Relaxed structures from a DFT study of these cases:
- N on O's site with added H near the interface of amorphous Al2O3 on amorphous InGaZnO4
- N on O's site near the interface of amorphous Al2O3 on amorphous InGaZnO4

They can include metastable forms and reference structures, such as a clean host or a free molecule. Learned potentials proposed many of the starting structures, and made any amorphous part.

A periodic cell (Al52Ga20In20NO157Zn20, charge -1), relaxed in r2SCAN:
270
Lattice="11 0 0 0 11 0 0 0 25.6374" pbc="T T T"
O 7.596 9.491 0.203
Ga 8.264 3.668 0.314
O 0.259 9.913 0.255
In 2.552 3.964 0.51
O 5.701 7.184 0.626
Zn 6.996 0.254 0.723
Zn 3.55 0.538 0.687
O 8.924 5.234 0.998
Ga 5.709 5.303 1.07
In 3.577 7.516 1.085
O 1.423 7.716 1.128
In 9.38 9.006 1.14
O 5.899 3.225 1.179
In 10.896 6.167 1.193
O 3.854 5.382 1.311
O 3.106 2.214 1.644
O 9.074 2.594 1.627
Zn 10.966 2.909 1.65
O 3.33 9.822 1.613
O 0.423 0.985 1.756
Zn 1.442 9.608 1.858
O 0.929 4.48 2.19
O 5.815 0.288 2.35
N 9.622 7.441 2.531
O 8.755 10.656 2.463
Ga 5.784 2.114 2.578
O 6.403 5.566 2.865
Zn 8.461 5.857 2.869
Ga 10.356 0.313 3.079
O 4.324 7.706 3.094
Ga 2.836 2.025 3.437
Zn 8.829 2.892 3.512
O 0.384 9.745 3.512
In 4.272 9.889 3.499
O 7.136 2.099 3.846
O 1.116 6.741 3.8
O 4.589 2.691 3.895
Zn 5.007 4.701 3.971
Ga 1.36 4.895 3.972
Ga 10.694 7.944 3.966
O 2.913 0.376 4.189
O 9.312 4.567 4.25
In 7.387 10.927 4.152
Zn 2.927 7.127 4.316
In 6.054 7.338 4.308
O 1.636 3.017 4.363
O 10.098 1.474 4.496
O 6.026 9.406 4.48
O 3.229 5.176 4.577
Zn 1.584 10.173 5.021
O 2.983 8.863 5.146
O 7.864 6.926 5.173
Ga 5.726 2.427 5.497
O 8.757 10.07 5.521
Zn 0.118 2.961 5.645
O 6.163 4.24 5.551
O 10.675 8.148 5.793
O 0.852 4.895 5.909
O 6.604 0.908 5.969
In 8.281 5.006 5.973
O 5.018 6.829 6.124
In 2.798 4.041 6.378
In 9.778 0.556 6.49
O 4.15 2.327 6.593
In 8.692 8.252 6.649
Zn 0.303 6.537 6.711
O 0.837 10.756 6.734
O 9.732 2.636 7.041
In 3.877 8.305 6.957
Zn 2.74 0.922 7.075
O 1.499 2.517 7.171
O 4.158 10.405 7.332
Zn 5.643 5.393 7.352
O 9.444 6.295 7.424
O 1.756 7.677 7.619
In 6.354 10.831 7.689
O 7.432 4.437 7.806
O 7.05 8.836 7.853
Ga 0.804 9.28 7.868
O 3.993 4.509 8.047
O 8.438 0.426 8.158
In 8.081 2.56 8.513
Ga 4.399 2.707 8.55
O 10.111 9.043 8.621
O 6.069 1.883 8.658
In 0.243 3.047 8.78
Zn 8.554 5.511 9.03
O 3.31 1.173 9.12
O 4.186 8.334 9.073
Ga 3.861 10.229 9.233
O 5.913 6.116 9.251
O 1.936 9.764 9.337
O 10.926 1.133 9.567
Zn 2.24 7.611 9.587
O 9.443 3.805 9.655
In 6.293 8.142 9.672
O 5.669 10.405 9.859
O 1.687 3.886 10.007
In 9.342 10.929 10.004
Zn 1.627 0.518 10.1
Ga 9.979 7.893 10.127
O 8.313 7.056 10.236
Ga 4.672 5.275 10.295
O 4.534 3.408 10.384
O 0.482 6.923 10.391
Zn 6.094 1.295 10.565
O 8.049 1.511 10.598
O 3.187 6.395 10.755
Ga 2.876 2.99 11.187
O 9.748 9.36 11.298
In 1.204 5.313 11.592
O 2.179 1.38 11.697
In 9.207 2.844 11.708
O 3.387 9.346 11.814
O 5.43 5.911 11.991
Zn 7.521 6.259 11.959
Ga 4.22 7.491 11.959
O 5.898 8.466 11.957
O 5.205 1.219 12.246
O 10.969 3.661 12.262
Zn 5.024 10.316 12.333
O 8.122 4.519 12.39
O 2.834 4.217 12.535
O 10.116 1.052 12.755
Ga 0.939 1.254 13.034
Ga 9.799 8.928 13.095
O 8.306 7.735 13.213
Ga 2.299 9.115 13.313
Zn 4.358 4.883 13.408
O 0.553 8.273 13.41
O 3.267 7.346 13.5
O 0.592 5.605 13.636
Ga 5.925 2.026 13.691
O 7.778 2.168 13.772
Ga 6.695 8.427 13.76
O 1.537 10.742 13.909
O 5.873 3.834 14.016
Al 7.757 4.044 14.048
Al 0.074 3.983 14.051
O 6.259 10.182 14.053
O 0.999 2.499 14.338
Al 0.659 6.978 14.638
O 9.493 9.925 14.589
In 9.313 1.06 14.776
O 9.447 3.791 14.832
O 7.476 5.569 15.025
O 3.125 9.226 15.101
O 5.745 7.597 15.213
O 4.134 5.688 15.336
Al 3.657 7.501 15.316
O 5.321 1.438 15.381
O 10.217 7.23 15.603
Al 1.956 10.43 15.65
O 1.985 6.772 15.737
Al 6.192 10.916 15.659
O 3.081 3.395 15.836
Al 5.836 5.673 15.812
Al 8.653 6.48 16.036
Al 1.417 2.514 16.083
O 0.676 4.261 16.081
Al 2.462 5.046 16.081
Al 9.838 8.968 16.055
O 7.833 0.294 16.217
O 2.254 0.99 16.315
Al 4.601 2.748 16.417
O 8.196 8.235 16.353
O 0.473 9.66 16.376
O 10.541 1.865 16.468
Al 9.829 3.568 16.657
O 5.752 4.089 16.772
O 5.536 9.739 16.785
Al 6.52 8.207 16.925
O 8.079 2.794 17.229
O 8.932 5.135 17.182
O 3.97 7.654 17.292
O 6.655 6.379 17.357
Al 7.29 4.309 17.617
O 2.735 10.152 17.699
Al 7.899 1.138 17.77
Al 4.199 9.302 17.847
O 4.295 1.926 17.933
O 2.53 5.208 17.856
O 1.544 2.58 18.062
Al 0.991 9.578 18.091
Al 2.634 1.044 18.153
Al 2.744 6.872 18.34
O 10.318 3.507 18.491
O 6.484 0.523 18.641
Al 10.886 1.787 18.639
Al 1.159 4.304 18.639
O 1.379 7.938 18.56
O 10.194 9.09 18.571
O 6.755 8.493 18.704
O 0.875 0.209 18.827
O 9.325 0.806 18.753
O 0.117 5.743 18.878
Al 7.207 6.778 19.14
Al 9.462 5.035 19.218
O 7.476 4.727 19.326
O 8.944 6.823 19.333
Al 10.698 7.43 19.279
Al 5.114 1.497 19.475
O 4.558 9.334 19.628
Al 9.48 10.299 19.663
Al 6.384 9.956 19.792
O 3.337 0.871 19.894
O 3.461 6.738 19.956
O 1.871 4.252 20.348
O 5.946 6.376 20.33
O 0.446 1.925 20.445
O 5.982 2.792 20.445
O 7.992 10.175 20.512
Al 0.976 0.208 20.722
Al 4.852 7.754 20.75
Al 6.15 4.612 20.781
O 2.054 9.755 20.834
O 5.567 0.338 20.877
O 9.789 4.685 20.942
O 0.111 7.466 21.005
Al 3.753 10.446 20.964
Al 2.951 5.474 21.069
O 10.444 10.381 21.089
O 6.215 8.763 21.447
Al 1.294 3.004 21.486
O 4.376 4.56 21.629
Al 6.59 1.649 21.816
Al 0.067 5.773 21.829
Al 1.66 8.182 21.78
O 3.623 8.291 21.996
Al 7.592 9.611 22.142
O 8.252 2.329 22.222
O 1.841 6.297 22.166
O 7.184 4.855 22.284
Al 8.864 4.195 22.388
O 1.009 0.479 22.528
O 2.695 2.453 22.49
O 0.473 4.001 22.657
O 3.872 10.94 22.771
Al 4.136 3.367 22.921
Al 10.61 10.245 22.881
O 6.985 0.101 23.005
O 9.062 9.067 22.979
O 5.602 2.392 23.123
O 9.767 5.93 23.073
Al 2.47 0.861 23.319
O 0.784 8.879 23.271
O 5.023 6.459 23.529
Al 4.15 7.931 23.629
Al 6.565 5.759 23.695
Al 8.711 1.717 23.843
Al 9.279 7.454 23.765
Al 5.354 10.845 23.764
O 10 0.529 24.168
O 9.311 3.518 24.16
O 7.575 7.158 24.19
O 5.374 9.132 24.245
Al 0.081 3.943 24.348
O 4.035 3.467 24.687
O 2.837 8.06 24.756
O 2.143 0.544 24.977
Al 5.707 2.665 25.02
O 6.628 4.576 25.048
Al 1.039 8.398 25.021
O 5.204 0.826 25.245
O 7.511 1.95 25.163
O 0.97 5.155 25.24
O 10.3 7.654 25.186
Al 6.575 8.235 25.201
O 0.559 2.576 25.352
Al 0.436 0.737 25.529

A periodic cell (Al52Ga20In20NO157Zn20, charge +1), relaxed in r2SCAN:
270
Lattice="11 0 0 0 11 0 0 0 25.6374" pbc="T T T"
Ga 8.204 3.569 0.053
O 7.636 9.537 0.081
O 0.368 9.957 0.215
In 2.64 3.929 0.506
Zn 3.53 0.507 0.703
O 5.808 7.245 0.721
Zn 6.92 0.096 0.895
In 9.459 9.165 0.968
O 5.831 3.153 1.089
Ga 5.741 5.338 1.093
In 3.687 7.58 1.066
O 1.508 7.787 1.136
O 3.89 5.424 1.245
In 0.259 6.166 1.266
Zn 10.954 2.972 1.535
O 0.158 1.063 1.645
O 9.105 3.613 1.617
O 3.342 9.803 1.62
O 3.068 2.178 1.668
Zn 1.459 9.646 1.88
O 9.353 6.484 2.034
O 1.065 4.407 2.192
O 5.685 0.276 2.394
O 8.661 10.783 2.36
Ga 5.745 2.126 2.561
N 9.319 7.868 2.616
O 6.367 5.472 2.904
Ga 10.287 0.314 3.069
O 4.307 7.69 3.116
Zn 8.297 5.612 3.355
Ga 2.816 2.044 3.478
Zn 8.853 2.87 3.476
O 0.355 9.802 3.493
In 4.236 9.879 3.543
O 0.936 6.705 3.592
O 7.205 2.045 3.663
O 4.584 2.692 3.909
Ga 1.33 4.871 4.001
Ga 10.626 8.025 3.968
Zn 4.967 4.709 4.071
In 7.352 10.923 4.141
O 2.856 0.363 4.152
Zn 2.792 7.135 4.203
In 6.026 7.34 4.349
O 1.618 3.014 4.435
O 10.065 1.486 4.46
O 9.41 4.402 4.471
O 6 9.397 4.517
O 3.169 5.224 4.571
O 7.869 6.744 5.103
O 2.877 8.822 5.106
Zn 1.545 10.213 5.05
O 8.753 10.062 5.473
Ga 5.599 2.416 5.578
O 6.169 4.177 5.589
Zn 0.002 3.05 5.66
O 10.631 8.12 5.779
O 6.546 0.917 5.906
O 0.833 4.97 5.9
O 5.006 6.818 6.141
In 8.297 4.848 6.159
In 2.714 4.058 6.419
In 9.712 0.589 6.487
O 4.028 2.313 6.602
In 8.653 8.215 6.622
O 0.777 10.774 6.744
Zn 0.255 6.557 6.79
In 3.807 8.289 6.93
O 9.567 2.692 6.999
Zn 2.611 0.946 7.137
O 1.367 2.566 7.195
O 4.088 10.396 7.289
Zn 5.601 5.424 7.421
O 9.39 6.275 7.459
O 1.701 7.703 7.626
In 6.303 10.812 7.637
O 7.002 8.803 7.78
O 7.335 4.434 7.942
Ga 0.762 9.312 7.915
O 3.954 4.502 8.03
O 8.385 0.412 8.144
O 6.008 1.856 8.624
In 8.024 2.539 8.579
Ga 4.352 2.715 8.575
O 10.064 9.038 8.623
In 0.205 3.071 8.862
O 4.14 8.332 9.038
O 3.263 1.172 9.108
Zn 8.499 5.515 9.122
Ga 3.825 10.223 9.203
O 5.866 6.145 9.294
O 1.902 9.776 9.356
O 10.897 1.109 9.512
Zn 2.226 7.609 9.599
O 9.405 3.8 9.683
In 6.261 8.169 9.66
O 5.655 10.384 9.783
O 1.685 3.909 10.027
In 9.311 10.921 10.002
Zn 1.591 0.523 10.13
Ga 9.96 7.904 10.155
O 8.28 7.093 10.254
O 4.517 3.42 10.389
Ga 4.669 5.288 10.374
O 0.46 6.919 10.379
Zn 6.06 1.24 10.546
O 8.017 1.504 10.597
O 3.178 6.413 10.782
Ga 2.865 3.011 11.215
O 9.75 9.377 11.314
In 1.195 5.336 11.617
O 2.16 1.401 11.696
In 9.162 2.835 11.762
O 3.38 9.363 11.809
O 5.424 5.93 12.038
Zn 7.513 6.295 11.997
Ga 4.219 7.514 11.979
O 5.892 8.491 11.962
O 5.194 1.221 12.236
O 10.943 3.675 12.263
O 8.111 4.547 12.401
Zn 4.983 10.327 12.409
O 2.833 4.239 12.552
O 10.105 1.052 12.75
Ga 0.923 1.269 13.035
Ga 9.801 8.957 13.123
O 8.311 7.761 13.231
Ga 2.287 9.12 13.306
Zn 4.351 4.893 13.448
O 0.549 8.28 13.41
O 3.254 7.364 13.509
Ga 5.933 2.037 13.671
O 7.791 2.186 13.741
O 0.594 5.615 13.657
Ga 6.699 8.45 13.768
O 1.535 10.755 13.886
O 5.875 3.838 14.026
Al 0.06 3.996 14.052
Al 7.75 4.068 14.061
O 6.259 10.205 14.057
O 0.982 2.51 14.34
O 9.508 9.942 14.627
Al 0.666 6.997 14.652
In 9.318 1.074 14.786
O 9.441 3.799 14.845
O 7.481 5.59 15.042
O 3.148 9.26 15.088
O 5.753 7.622 15.224
O 4.142 5.715 15.342
Al 3.665 7.531 15.319
O 5.329 1.459 15.364
O 10.236 7.25 15.629
Al 1.97 10.459 15.614
Al 6.197 10.943 15.66
O 3.088 3.416 15.817
Al 5.842 5.708 15.829
O 1.996 6.798 15.751
Al 8.671 6.501 16.041
Al 1.428 2.529 16.078
O 0.681 4.273 16.098
Al 2.468 5.064 16.074
Al 9.861 8.986 16.105
O 7.834 0.331 16.219
O 2.273 1.006 16.299
Al 4.618 2.779 16.391
O 8.207 8.248 16.366
O 0.517 9.674 16.356
O 10.55 1.876 16.485
Al 9.841 3.586 16.667
O 5.762 4.116 16.775
O 5.565 9.769 16.801
Al 6.535 8.229 16.931
O 8.09 2.823 17.247
O 8.949 5.159 17.197
O 3.993 7.686 17.288
O 6.661 6.401 17.377
Al 7.298 4.341 17.619
O 2.772 10.184 17.718
Al 7.918 1.166 17.77
O 2.548 5.22 17.847
Al 4.227 9.328 17.85
O 4.321 1.948 17.91
Al 2.666 1.063 18.129
O 1.567 2.583 18.056
Al 1.033 9.593 18.061
Al 2.764 6.886 18.313
O 10.341 3.519 18.5
O 10.203 9.095 18.498
Al 10.907 1.794 18.622
Al 1.182 4.309 18.623
O 1.403 7.957 18.551
O 6.51 0.55 18.663
O 6.771 8.514 18.719
O 0.891 0.207 18.824
O 9.34 0.819 18.753
O 0.147 5.746 18.913
Al 7.24 6.8 19.141
Al 9.482 5.046 19.223
O 7.487 4.755 19.335
O 8.976 6.842 19.342
Al 10.728 7.445 19.255
Al 5.133 1.53 19.448
O 4.597 9.373 19.643
Al 9.518 10.297 19.624
Al 6.424 9.989 19.787
O 3.388 0.901 19.885
O 3.511 6.746 19.919
O 1.923 4.24 20.325
O 0.476 1.919 20.442
O 5.988 2.843 20.43
O 6.004 6.42 20.374
O 8.04 10.161 20.505
Al 1.009 0.207 20.702
Al 4.879 7.781 20.721
Al 6.19 4.661 20.784
O 2.115 9.766 20.847
O 5.63 0.383 20.912
Al 3.787 10.486 20.943
O 9.775 4.682 20.957
Al 2.99 5.478 21.028
O 0.158 7.495 20.976
O 10.491 10.357 21.052
Al 1.334 3.007 21.461
O 6.224 8.802 21.479
O 4.42 4.593 21.642
Al 6.584 1.729 21.746
Al 0.097 5.788 21.778
Al 1.714 8.163 21.75
O 3.661 8.211 22.003
O 1.872 6.28 22.128
Al 7.666 9.548 22.111
O 8.256 2.27 22.274
O 7.217 4.813 22.323
Al 8.896 4.113 22.397
O 1.035 0.463 22.53
O 2.74 2.447 22.464
O 0.493 3.991 22.625
Al 10.676 10.206 22.83
O 3.906 10.917 22.761
Al 4.174 3.372 22.898
O 9.14 9.056 22.954
O 7.114 0.052 23.085
O 5.625 2.344 23.135
O 9.906 5.998 23.074
Al 2.507 0.862 23.296
O 0.838 8.854 23.258
Al 4.193 7.855 23.621
Al 8.445 1.234 23.736
Al 6.678 5.773 23.72
O 5.101 6.402 23.675
Al 5.387 10.76 23.732
Al 9.392 7.475 23.768
O 9.974 0.432 24.138
O 9.308 3.755 24.187
O 7.674 7.187 24.176
O 5.404 9.072 24.227
Al 0.091 4.011 24.303
O 4.076 3.419 24.671
O 2.89 8.043 24.755
O 2.165 0.621 24.966
Al 5.618 2.465 25.031
Al 1.115 8.421 24.998
O 5.206 0.7 25.241
O 7.529 1.876 25.159
O 6.845 4.774 25.217
O 1.057 5.144 25.246
O 10.379 7.663 25.235
Al 6.629 8.216 25.182
O 0.507 2.599 25.279
Al 0.42 0.778 25.438

A periodic cell (Al52Ga20In20NO157Zn20, charge +2, net moment 1 μB), relaxed in r2SCAN:
270
Lattice="11 0 0 0 11 0 0 0 25.6374" pbc="T T T"
O 7.601 9.461 0.108
O 0.459 10.036 0.198
In 2.601 3.915 0.424
Zn 3.506 0.572 0.71
O 5.835 7.157 0.692
In 9.508 9.36 0.844
Zn 6.74 10.975 0.844
In 3.729 7.563 1.044
O 5.769 3.143 1.091
Ga 5.696 5.248 1.061
O 3.849 5.402 1.221
O 1.555 7.842 1.16
In 0.311 6.229 1.306
Zn 10.887 3.068 1.458
O 0.072 1.151 1.577
O 9.044 3.786 1.566
O 3.408 9.832 1.574
O 2.991 2.228 1.664
Zn 1.532 9.701 1.875
O 9.305 6.678 2.097
O 0.954 4.459 2.252
O 5.699 0.285 2.426
O 8.714 10.723 2.355
N 9.54 7.941 2.536
Ga 5.807 2.14 2.574
O 6.344 5.437 2.874
Ga 10.317 0.339 3.034
O 4.309 7.691 3.098
Zn 8.25 5.528 3.299
Ga 2.818 2.092 3.476
Zn 8.937 2.88 3.455
O 0.391 9.823 3.475
In 4.253 9.885 3.523
O 7.31 2.023 3.589
O 0.907 6.761 3.608
O 4.608 2.684 3.901
Ga 1.284 4.894 4.037
O 2.849 0.376 4.06
Zn 4.94 4.702 4.065
Ga 10.695 8.114 4.087
In 7.357 10.923 4.109
Zn 2.796 7.152 4.192
O 10.127 1.497 4.429
O 9.438 4.45 4.408
In 6.007 7.318 4.355
O 1.647 3.041 4.492
O 6.022 9.377 4.479
O 3.147 5.251 4.566
O 7.899 6.772 5.024
O 2.88 8.847 5.089
Zn 1.598 10.295 5.057
O 8.764 10.049 5.423
Ga 5.552 2.423 5.612
O 6.169 4.168 5.562
Zn 0.014 3.061 5.717
O 6.504 0.911 5.854
O 0.812 5.002 5.916
O 10.645 8.181 5.875
In 8.309 4.817 6.127
O 5.006 6.829 6.151
In 9.686 0.612 6.423
In 2.695 4.084 6.434
O 3.976 2.318 6.611
In 8.619 8.218 6.62
O 0.776 10.813 6.734
O 9.429 2.726 6.848
Zn 0.243 6.567 6.855
In 3.802 8.31 6.928
Zn 2.547 0.986 7.208
O 1.31 2.621 7.259
O 4.069 10.421 7.281
Zn 5.605 5.448 7.44
O 9.361 6.284 7.428
O 1.707 7.718 7.628
In 6.288 10.832 7.615
O 6.987 8.822 7.775
O 7.32 4.458 7.918
Ga 0.752 9.327 7.889
O 3.961 4.515 8.021
O 8.393 0.425 8.092
In 8.026 2.551 8.534
O 6.008 1.869 8.587
Ga 4.352 2.737 8.587
O 10.063 9.052 8.627
In 0.253 3.097 9.004
O 4.139 8.355 9.035
O 3.255 1.198 9.138
Zn 8.473 5.531 9.104
Ga 3.822 10.248 9.192
O 5.873 6.167 9.31
O 1.896 9.797 9.339
O 10.911 1.119 9.556
O 9.392 3.799 9.638
Zn 2.241 7.644 9.605
In 6.256 8.195 9.673
O 5.654 10.409 9.761
In 9.317 10.902 9.941
O 1.787 3.931 10.049
Zn 1.591 0.494 10.206
O 8.295 7.099 10.247
Ga 9.976 7.905 10.159
O 4.566 3.43 10.394
Ga 4.695 5.301 10.409
O 0.482 6.923 10.366
Zn 6.066 1.247 10.534
O 8.022 1.482 10.559
O 3.197 6.438 10.79
Ga 2.929 2.994 11.249
O 9.771 9.391 11.302
In 1.28 5.372 11.619
O 2.167 1.412 11.744
In 9.128 2.806 11.749
O 3.359 9.384 11.835
O 5.881 8.523 11.95
Zn 7.526 6.29 11.996
Ga 4.223 7.539 11.996
O 10.925 3.711 12.132
O 5.443 5.955 12.057
O 5.199 1.241 12.23
O 8.121 4.538 12.4
Zn 4.965 10.35 12.43
O 2.882 4.248 12.556
O 10.129 1.119 12.802
Ga 0.949 1.29 13.11
Ga 9.8 8.939 13.1
O 8.299 7.761 13.206
Ga 2.272 9.126 13.334
O 0.547 8.254 13.404
Zn 4.372 4.92 13.478
O 3.253 7.359 13.518
Ga 5.934 2.045 13.681
O 0.635 5.572 13.672
O 7.797 2.194 13.755
Ga 6.693 8.454 13.766
Al 10.984 3.981 13.886
O 1.498 10.753 13.938
O 5.884 3.843 14.027
Al 7.753 4.075 14.068
O 6.244 10.207 14.057
O 0.995 2.623 14.348
O 9.492 9.93 14.591
Al 0.669 6.969 14.651
In 9.302 1.059 14.808
O 9.473 3.854 14.837
O 7.472 5.588 15.046
O 3.121 9.248 15.101
O 5.754 7.627 15.224
Al 3.663 7.525 15.331
O 5.324 1.459 15.367
O 4.149 5.712 15.361
O 10.221 7.223 15.596
Al 1.946 10.435 15.674
Al 6.184 10.938 15.665
O 3.073 3.411 15.845
O 1.991 6.779 15.757
Al 5.845 5.698 15.854
Al 9.842 8.961 16.047
Al 1.397 2.536 16.112
Al 2.489 5.064 16.114
Al 8.667 6.476 16.053
O 7.827 0.292 16.227
O 2.239 1.005 16.306
O 10.535 1.877 16.44
Al 4.602 2.765 16.41
O 0.7 4.268 16.411
O 8.211 8.233 16.37
O 0.469 9.652 16.391
Al 9.852 3.581 16.689
O 5.757 4.1 16.792
O 5.552 9.767 16.807
Al 6.533 8.229 16.933
O 8.085 2.784 17.215
O 8.934 5.136 17.207
O 3.989 7.689 17.281
O 6.657 6.399 17.385
Al 7.307 4.293 17.624
O 2.728 10.157 17.698
Al 7.918 1.137 17.777
Al 4.207 9.33 17.846
O 4.296 1.906 17.912
O 2.609 5.229 17.877
Al 2.632 1.034 18.144
O 1.538 2.528 18.112
Al 0.985 9.558 18.103
Al 2.779 6.893 18.326
Al 1.15 4.314 18.492
O 10.276 3.473 18.561
O 1.395 7.925 18.584
O 10.203 9.059 18.593
O 6.508 0.525 18.678
Al 10.898 1.782 18.712
O 6.789 8.508 18.719
O 9.334 0.796 18.771
O 0.868 0.176 18.871
O 0.118 5.714 18.944
Al 7.238 6.794 19.135
O 7.489 4.685 19.345
Al 9.468 5.01 19.286
Al 10.712 7.41 19.302
Al 5.102 1.474 19.441
O 8.958 6.8 19.391
O 4.596 9.342 19.633
Al 9.511 10.284 19.663
Al 6.424 9.961 19.792
O 3.379 0.832 19.889
O 3.538 6.752 19.918
O 1.922 4.237 20.26
O 5.956 2.787 20.417
O 6.008 6.382 20.353
O 0.454 1.89 20.508
O 8.029 10.153 20.537
Al 0.992 0.178 20.745
Al 6.158 4.617 20.736
Al 4.894 7.752 20.713
O 5.606 0.317 20.924
O 2.079 9.73 20.862
Al 3.002 5.449 20.968
O 0.135 7.446 21.029
Al 3.769 10.407 20.965
O 9.738 4.701 21.068
O 10.464 10.349 21.105
Al 1.382 3.017 21.416
O 6.246 8.74 21.478
O 4.424 4.567 21.607
Al 6.534 1.661 21.716
Al 0.173 5.744 21.818
Al 1.713 8.134 21.758
O 3.688 8.268 21.986
O 1.953 6.292 22.099
Al 7.675 9.49 22.123
O 8.228 2.135 22.219
Al 8.774 3.884 22.295
O 7.183 4.723 22.274
O 2.777 2.4 22.389
O 1.033 0.412 22.585
O 0.633 4.024 22.603
O 3.892 10.883 22.792
Al 4.181 3.34 22.855
Al 10.679 10.172 22.864
O 9.146 9.004 22.998
O 5.623 2.298 23.119
O 7.103 10.976 23.118
Al 2.516 0.873 23.287
O 10.29 6.003 23.341
O 0.833 8.815 23.285
O 5.153 6.427 23.624
Al 4.209 7.856 23.593
Al 8.401 1.156 23.736
Al 6.69 5.71 23.665
Al 5.376 10.728 23.742
Al 9.488 7.442 23.823
O 9.255 3.784 24.055
O 9.944 0.4 24.174
Al 0.021 4.28 24.204
O 7.754 7.072 24.168
O 5.429 9.04 24.241
O 4.075 3.416 24.627
O 2.92 8.033 24.748
O 2.17 0.796 24.971
Al 5.635 2.489 25.008
Al 1.164 8.444 25.017
O 7.528 1.887 25.129
O 6.765 4.666 25.135
Al 6.654 8.112 25.136
O 5.212 0.697 25.248
O 0.407 2.749 25.209
O 1.083 5.222 25.292
O 10.386 7.735 25.341
Al 0.414 0.905 25.388
Ga 8.223 3.575 25.601
